Relaxed surfaces of TaNb3In10 (Amm2)

Miller indices refer to the conventional cell with roughly a = 3.0 Å, b = 14.3 Å, c = 14.3 Å. A slab's termination, or an adsorbate's site, needn't be the most stable one. Unless it was free, the lattice is the bulk crystal's, which may come from another functional.

A (131) slab (40 In, 12 Nb and 4 Ta atoms), relaxed in r2SCAN with the first 25 atoms held:
56
Lattice="10.5242 0 0 -1.6786 11.5914 0 0 0 24.7629" pbc="T T F"
Ta 0.485 3.93 10.725
In 8.249 5.282 10.806
In 0.336 6.938 10.753
In 1.997 1.262 10.963
Nb 1.007 9.919 11.075
In 3.17 7.895 11.17
Nb 5.325 5.864 11.267
In 6.016 2.931 11.378
In 8.609 10.503 11.535
Nb 7.533 0.27 11.615
In 6.002 8.847 11.589
In 4.607 0.36 12.353
In 8.851 2.797 12.41
In 2.568 5.235 12.467
Ta -0.352 5.328 13.205
In -0.501 8.337 13.233
In 7.412 6.68 13.286
In 1.16 2.66 13.443
Nb 0.17 11.317 13.555
Nb 4.488 7.263 13.747
In 2.333 9.294 13.65
In 5.179 4.329 13.859
In 9.45 0.31 14.015
Nb 6.696 1.668 14.095
In 5.165 10.245 14.069
In 10.12 0.467 7.345
In 4.177 2.426 7.766
In 8.98 3.926 8.147
In 1.039 5.698 8.124
In 0.94 11.512 8.272
Ta 1.249 2.738 8.449
In 4.023 6.915 8.391
In 6.86 1.587 8.622
In -1.202 9.269 8.733
Nb 1.614 8.672 8.796
Nb 6.092 4.673 8.962
In 6.862 7.497 8.963
Nb 6.648 10.581 9.312
In 3.751 10.545 9.608
In 3.316 4.196 9.855
In 9.607 1.499 9.958
In 3.847 1.405 14.942
In 8.011 4.232 15.231
In 1.759 6.65 15.192
Ta 9.434 6.622 15.446
Nb 1.089 0.89 15.856
In -1.308 9.644 15.891
In 6.714 7.814 16.018
Nb 3.91 8.476 16.038
In 0.364 3.958 16.129
Nb 5.894 2.743 16.372
In 4.549 5.649 16.501
In 1.514 10.292 16.463
In 8.743 1.567 16.623
In 4.478 11.425 16.713
In 3.041 3.067 17.222

A (131) slab (40 In, 12 Nb and 4 Ta atoms), relaxed in r2SCAN with the first 30 atoms held:
56
Lattice="10.5242 0 0 -1.6786 11.5914 0 0 0 24.7629" pbc="T T F"
In 10.12 0.467 6.095
In 4.177 2.426 6.516
In 8.98 3.926 6.897
In 1.039 5.698 6.874
In 0.94 11.512 7.022
In 4.023 6.915 7.141
Ta 1.249 2.738 7.199
In 6.86 1.587 7.372
Nb 1.614 8.672 7.546
In -1.202 9.269 7.483
Nb 6.092 4.673 7.712
In 6.862 7.497 7.713
Nb 6.648 10.581 8.062
In 3.751 10.545 8.358
In 3.316 4.196 8.605
In 9.607 1.499 8.708
Ta 0.485 3.93 9.475
In 0.336 6.938 9.503
In 8.249 5.282 9.556
In 1.997 1.262 9.713
Nb 1.007 9.919 9.825
In 3.17 7.895 9.92
Nb 5.325 5.864 10.017
In 6.016 2.931 10.128
In 6.002 8.847 10.339
In 8.609 10.503 10.285
Nb 7.533 0.27 10.365
In 4.607 0.36 11.103
In 8.851 2.797 11.16
In 2.568 5.235 11.217
Ta -0.392 5.395 11.928
In -0.469 8.384 12.014
In 7.368 6.606 12.093
In 1.115 2.702 12.296
Nb 0.136 11.36 12.287
Nb 4.48 7.278 12.493
In 2.324 9.329 12.458
In 5.185 4.326 12.68
In 9.421 0.324 12.786
Nb 6.634 1.689 12.807
In 5.179 10.228 12.836
In 3.815 1.402 13.694
In 1.747 6.649 13.931
In 8.021 4.217 14.009
Ta 9.415 6.641 14.196
Nb 1.057 0.898 14.621
In -1.333 9.661 14.638
In 6.697 7.816 14.785
Nb 3.893 8.487 14.798
In 0.337 4.01 14.958
Nb 5.866 2.734 15.12
In 4.509 5.671 15.281
In 1.484 10.304 15.251
In 8.713 1.569 15.398
In 4.453 11.431 15.45
In 3.02 3.09 15.963

A (131) slab with H added as an adsorbate (1 H, 40 In, 12 Nb and 4 Ta atoms), relaxed in r2SCAN with the first 29 atoms held:
57
Lattice="10.5242 0 0 -1.6786 11.5914 0 0 0 24.7629" pbc="T T F"
In 3.041 3.067 6.291
In 4.478 11.425 6.799
In 8.743 1.567 6.89
In 4.549 5.649 7.012
In 1.514 10.292 7.05
Nb 5.894 2.743 7.141
In 0.364 3.958 7.384
In 6.714 7.814 7.495
Nb 3.91 8.476 7.475
In -1.308 9.644 7.622
Nb 1.089 0.89 7.657
Ta 9.434 6.622 8.067
In 8.011 4.232 8.282
In 1.759 6.65 8.321
In 3.847 1.405 8.571
Nb 6.696 1.668 9.418
In 5.165 10.245 9.444
In 9.45 0.31 9.498
In 5.179 4.329 9.654
Nb 4.488 7.263 9.766
In 2.333 9.294 9.863
Nb 0.17 11.317 9.958
In 1.16 2.66 10.07
In 7.412 6.68 10.227
Ta -0.352 5.328 10.308
In -0.501 8.337 10.28
In 2.568 5.235 11.046
In 8.851 2.797 11.103
In 4.607 0.36 11.16
Nb 7.574 0.175 11.907
In 5.98 8.79 12.004
In 8.664 10.51 12.076
In 6.066 2.873 12.243
Nb 5.376 5.812 12.249
In 3.185 7.856 12.405
Nb 1.018 9.878 12.447
In 2.006 1.238 12.61
Ta 0.55 3.937 12.75
In 0.316 6.958 12.744
In 8.286 5.249 12.762
In 9.602 1.518 13.556
In 3.361 4.155 13.612
In 3.769 10.515 13.926
Nb 6.67 10.553 14.233
Nb 6.117 4.628 14.594
In 6.872 7.456 14.589
Nb 1.631 8.624 14.749
In -1.186 9.233 14.854
In 6.902 1.542 14.965
Ta 1.32 2.716 15.099
In 4.03 6.819 15.141
In 0.966 11.484 15.26
In 9.001 3.904 15.434
In 0.997 5.709 15.382
In 4.196 2.482 15.802
In 10.141 0.482 16.178
H 1.959 3.948 16.323

A (131) slab with H added as an adsorbate (1 H, 40 In, 12 Nb and 4 Ta atoms), relaxed in r2SCAN with the first 30 atoms held:
57
Lattice="10.5242 0 0 -1.6786 11.5914 0 0 0 24.7629" pbc="T T F"
In 10.12 0.467 6.095
In 4.177 2.426 6.516
In 8.98 3.926 6.897
In 1.039 5.698 6.874
In 0.94 11.512 7.022
In 4.023 6.915 7.141
Ta 1.249 2.738 7.199
In 6.86 1.587 7.372
Nb 1.614 8.672 7.546
In -1.202 9.269 7.483
Nb 6.092 4.673 7.712
In 6.862 7.497 7.713
Nb 6.648 10.581 8.062
In 3.751 10.545 8.358
In 3.316 4.196 8.605
In 9.607 1.499 8.708
Ta 0.485 3.93 9.475
In 0.336 6.938 9.503
In 8.249 5.282 9.556
In 1.997 1.262 9.713
Nb 1.007 9.919 9.825
In 3.17 7.895 9.92
Nb 5.325 5.864 10.017
In 6.016 2.931 10.128
In 6.002 8.847 10.339
In 8.609 10.503 10.285
Nb 7.533 0.27 10.365
In 4.607 0.36 11.103
In 8.851 2.797 11.16
In 2.568 5.235 11.217
Ta -0.374 5.372 12.007
In -0.492 8.374 12.017
In 7.385 6.648 12.087
In 1.131 2.663 12.211
Nb 0.137 11.356 12.281
Nb 4.48 7.293 12.485
In 2.313 9.334 12.454
In 5.187 4.345 12.671
In 9.411 0.32 12.792
Nb 6.624 1.687 12.796
In 5.174 10.233 12.838
In 3.802 1.435 13.69
In 8.017 4.21 13.927
In 1.762 6.665 13.894
Ta 9.405 6.65 14.302
Nb 1.035 0.946 14.602
In -1.348 9.678 14.627
In 0.417 3.959 14.844
In 6.679 7.849 14.778
Nb 3.879 8.497 14.799
Nb 5.887 2.765 15.113
In 1.461 10.329 15.24
In 4.49 5.691 15.269
In 8.688 1.612 15.38
In 4.427 11.459 15.444
H -0.555 5.742 15.815
In 3.079 3.068 16.018

A (131) slab with H added as an adsorbate (1 H, 40 In, 12 Nb and 4 Ta atoms), relaxed in r2SCAN with the first 29 atoms held:
57
Lattice="10.5242 0 0 -1.6786 11.5914 0 0 0 24.7629" pbc="T T F"
In 3.041 3.067 6.291
In 4.478 11.425 6.799
In 8.743 1.567 6.89
In 4.549 5.649 7.012
In 1.514 10.292 7.05
Nb 5.894 2.743 7.141
In 0.364 3.958 7.384
In 6.714 7.814 7.495
Nb 3.91 8.476 7.475
In -1.308 9.644 7.622
Nb 1.089 0.89 7.657
Ta 9.434 6.622 8.067
In 8.011 4.232 8.282
In 1.759 6.65 8.321
In 3.847 1.405 8.571
Nb 6.696 1.668 9.418
In 5.165 10.245 9.444
In 9.45 0.31 9.498
In 5.179 4.329 9.654
Nb 4.488 7.263 9.766
In 2.333 9.294 9.863
Nb 0.17 11.317 9.958
In 1.16 2.66 10.07
In 7.412 6.68 10.227
Ta -0.352 5.328 10.308
In -0.501 8.337 10.28
In 2.568 5.235 11.046
In 8.851 2.797 11.103
In 4.607 0.36 11.16
Nb 7.57 0.184 11.909
In 5.979 8.791 12.013
In 8.639 10.544 11.993
In 6.074 2.878 12.248
Nb 5.377 5.82 12.248
In 3.18 7.871 12.392
Nb 0.983 9.861 12.488
In 2.013 1.234 12.625
Ta 0.551 3.91 12.713
In 8.286 5.246 12.735
In 0.33 6.922 12.786
In 9.598 1.519 13.561
In 3.381 4.151 13.621
In 3.775 10.512 13.927
Nb 6.703 10.559 14.237
Nb 6.154 4.653 14.589
In 6.923 7.46 14.581
In -1.194 9.382 14.727
Nb 1.609 8.606 14.796
In 6.881 1.531 14.968
Ta 1.293 2.747 15.044
In 4.078 6.881 15.134
In 1.066 11.522 15.276
In 9.043 3.923 15.407
In 1.162 5.632 15.376
In 4.204 2.469 15.805
H 0.061 8.319 15.852
In 10.209 0.492 16.149

A (131) slab with N added as an adsorbate (40 In, 1 N, 12 Nb and 4 Ta atoms), relaxed in r2SCAN with the first 29 atoms held:
57
Lattice="10.5242 0 0 -1.6786 11.5914 0 0 0 24.7629" pbc="T T F"
In 3.041 3.067 6.291
In 4.478 11.425 6.799
In 8.743 1.567 6.89
In 4.549 5.649 7.012
In 1.514 10.292 7.05
Nb 5.894 2.743 7.141
In 0.364 3.958 7.384
In 6.714 7.814 7.495
Nb 3.91 8.476 7.475
In -1.308 9.644 7.622
Nb 1.089 0.89 7.657
Ta 9.434 6.622 8.067
In 8.011 4.232 8.282
In 1.759 6.65 8.321
In 3.847 1.405 8.571
Nb 6.696 1.668 9.418
In 5.165 10.245 9.444
In 9.45 0.31 9.498
In 5.179 4.329 9.654
Nb 4.488 7.263 9.766
In 2.333 9.294 9.863
Nb 0.17 11.317 9.958
In 1.16 2.66 10.07
In 7.412 6.68 10.227
Ta -0.352 5.328 10.308
In -0.501 8.337 10.28
In 2.568 5.235 11.046
In 8.851 2.797 11.103
In 4.607 0.36 11.16
Nb 7.591 0.192 11.919
In 5.997 8.796 11.99
In 8.678 10.565 12.079
In 6.036 2.885 12.247
Nb 5.351 5.817 12.239
In 3.185 7.875 12.379
Nb 1.011 9.895 12.446
In 2.016 1.256 12.645
Ta 0.515 3.942 12.689
In 8.269 5.264 12.737
In 0.343 6.918 12.783
In 9.553 1.587 13.632
In 3.267 4.238 13.686
In 3.806 10.493 13.923
Nb 6.703 10.541 14.21
Nb 6.057 4.657 14.592
In 6.899 7.461 14.583
Nb 1.687 8.633 14.751
In -1.143 9.137 14.772
In 6.844 1.479 14.946
In 4.071 6.864 15.128
Ta 1.158 2.846 15.19
In 1.137 11.424 15.303
In 8.75 4.022 15.51
In 4.188 2.397 15.697
In 0.92 6.118 15.749
In 10.395 0.227 16.017
N 0.311 4.125 16.269

A (131) slab with N added as an adsorbate (40 In, 1 N, 12 Nb and 4 Ta atoms), relaxed in r2SCAN with the first 30 atoms held:
57
Lattice="10.5242 0 0 -1.6786 11.5914 0 0 0 24.7629" pbc="T T F"
In 10.12 0.467 6.095
In 4.177 2.426 6.516
In 8.98 3.926 6.897
In 1.039 5.698 6.874
In 0.94 11.512 7.022
In 4.023 6.915 7.141
Ta 1.249 2.738 7.199
In 6.86 1.587 7.372
Nb 1.614 8.672 7.546
In -1.202 9.269 7.483
Nb 6.092 4.673 7.712
In 6.862 7.497 7.713
Nb 6.648 10.581 8.062
In 3.751 10.545 8.358
In 3.316 4.196 8.605
In 9.607 1.499 8.708
Ta 0.485 3.93 9.475
In 0.336 6.938 9.503
In 8.249 5.282 9.556
In 1.997 1.262 9.713
Nb 1.007 9.919 9.825
In 3.17 7.895 9.92
Nb 5.325 5.864 10.017
In 6.016 2.931 10.128
In 6.002 8.847 10.339
In 8.609 10.503 10.285
Nb 7.533 0.27 10.365
In 4.607 0.36 11.103
In 8.851 2.797 11.16
In 2.568 5.235 11.217
Ta -0.343 5.323 11.838
In -0.497 8.387 12.036
In 7.37 6.619 12.118
In 1.124 2.706 12.259
Nb 0.128 11.367 12.315
In 2.303 9.308 12.412
Nb 4.487 7.296 12.495
In 5.209 4.355 12.688
In 9.43 0.319 12.801
Nb 6.636 1.691 12.81
In 5.144 10.253 12.825
In 3.81 1.482 13.666
In 1.689 6.661 13.92
In 8.048 4.224 13.972
Ta 9.341 6.72 14.252
Nb 1.066 0.991 14.63
Nb 3.821 8.523 14.784
In 0.369 4.014 14.916
In 6.491 7.881 14.956
Nb 5.881 2.759 15.123
In 1.45 10.33 15.097
In 4.37 5.665 15.278
In 8.996 10.086 15.324
In 8.683 1.641 15.415
N 8.588 8.02 15.418
In 4.407 11.453 15.471
In 3.033 3.035 16.047

A (131) slab (40 In, 12 Nb and 4 Ta atoms), relaxed in r2SCAN with the first 29 atoms held:
56
Lattice="10.5242 0 0 -1.6786 11.5914 0 0 0 24.7629" pbc="T T F"
In 3.041 3.067 6.291
In 4.478 11.425 6.799
In 8.743 1.567 6.89
In 4.549 5.649 7.012
In 1.514 10.292 7.05
Nb 5.894 2.743 7.141
In 0.364 3.958 7.384
In 6.714 7.814 7.495
Nb 3.91 8.476 7.475
In -1.308 9.644 7.622
Nb 1.089 0.89 7.657
Ta 9.434 6.622 8.067
In 8.011 4.232 8.282
In 1.759 6.65 8.321
In 3.847 1.405 8.571
Nb 6.696 1.668 9.418
In 5.165 10.245 9.444
In 9.45 0.31 9.498
In 5.179 4.329 9.654
Nb 4.488 7.263 9.766
In 2.333 9.294 9.863
Nb 0.17 11.317 9.958
In 1.16 2.66 10.07
In 7.412 6.68 10.227
Ta -0.352 5.328 10.308
In -0.501 8.337 10.28
In 2.568 5.235 11.046
In 8.851 2.797 11.103
In 4.607 0.36 11.16
Nb 7.575 0.178 11.911
In 5.985 8.791 12.008
In 8.666 10.513 12.074
In 6.067 2.876 12.246
Nb 5.373 5.814 12.251
In 3.184 7.863 12.394
Nb 1.02 9.883 12.452
In 2.025 1.247 12.626
Ta 0.544 3.918 12.714
In 8.283 5.249 12.742
In 0.321 6.948 12.783
In 9.603 1.515 13.552
In 3.355 4.187 13.655
In 3.764 10.538 13.916
Nb 6.67 10.561 14.236
Nb 6.133 4.651 14.581
In 6.904 7.462 14.594
Nb 1.634 8.647 14.742
In -1.176 9.247 14.843
In 6.896 1.54 14.977
Ta 1.271 2.753 15.045
In 4.059 6.895 15.154
In 0.983 11.481 15.282
In 9.019 3.909 15.403
In 1.073 5.681 15.368
In 4.195 2.401 15.75
In 10.166 0.477 16.157
